Relaxed surfaces of V3Ag (P4/nmm)

Miller indices refer to the conventional cell with roughly a = 3.0 Å, c = 13.1 Å. A slab's termination, or an adsorbate's site, needn't be the most stable one. Unless it was free, the lattice is the bulk crystal's, which may come from another functional.

A (001) slab (4 Ag and 12 V atoms), relaxed in r2SCAN:
16
Lattice="4.2269 0 0 0 4.2845 0 0 0 25.6227" pbc="T T F"
Ag 2.113 1.071 7.282
Ag 0 3.213 7.282
V 0 1.071 9.129
V 2.113 3.213 9.129
V 2.113 1.071 10.595
V 0 3.213 10.595
V 0 1.071 12.046
V 2.113 3.213 12.046
V 2.113 1.071 13.577
V 0 3.213 13.577
V 0 1.071 15.027
V 2.113 3.213 15.027
V 2.113 1.071 16.493
V 0 3.213 16.493
Ag 0 1.071 18.34
Ag 2.113 3.213 18.34

A (001) slab with O added as an adsorbate (8 Ag, 1 O and 24 V atoms, net moment 1.3 μB), relaxed in r2SCAN with the first 16 atoms held:
33
Lattice="4.2269 4.2845 0 -4.2269 4.2845 0 0 0 25.6227" pbc="T T F"
Ag 0 3.213 6.032
Ag -2.113 5.356 6.032
Ag 2.113 5.356 6.032
Ag 0 7.498 6.032
V 0 1.071 7.879
V -2.113 3.213 7.879
V 2.113 3.213 7.879
V 0 5.356 7.879
V 0 3.213 9.345
V -2.113 5.356 9.345
V 2.113 5.356 9.345
V 0 7.498 9.345
V 0 1.071 10.796
V -2.113 3.213 10.796
V 2.113 3.213 10.796
V 0 5.356 10.796
V 0 3.213 12.336
V -2.113 5.355 12.318
V 2.113 5.356 12.339
V 0 7.498 12.335
V -0.023 1.072 13.8
V -2.114 3.192 13.799
V 2.113 3.235 13.798
V 0.024 5.356 13.801
V 0.002 3.212 15.191
V -2.113 5.356 15.189
V -0.002 7.499 15.191
V 2.113 5.357 15.439
Ag 0.177 1.071 17.087
Ag 2.114 3.058 17.082
Ag -2.113 3.37 17.082
Ag -0.177 5.356 17.087
O 2.113 5.357 17.265
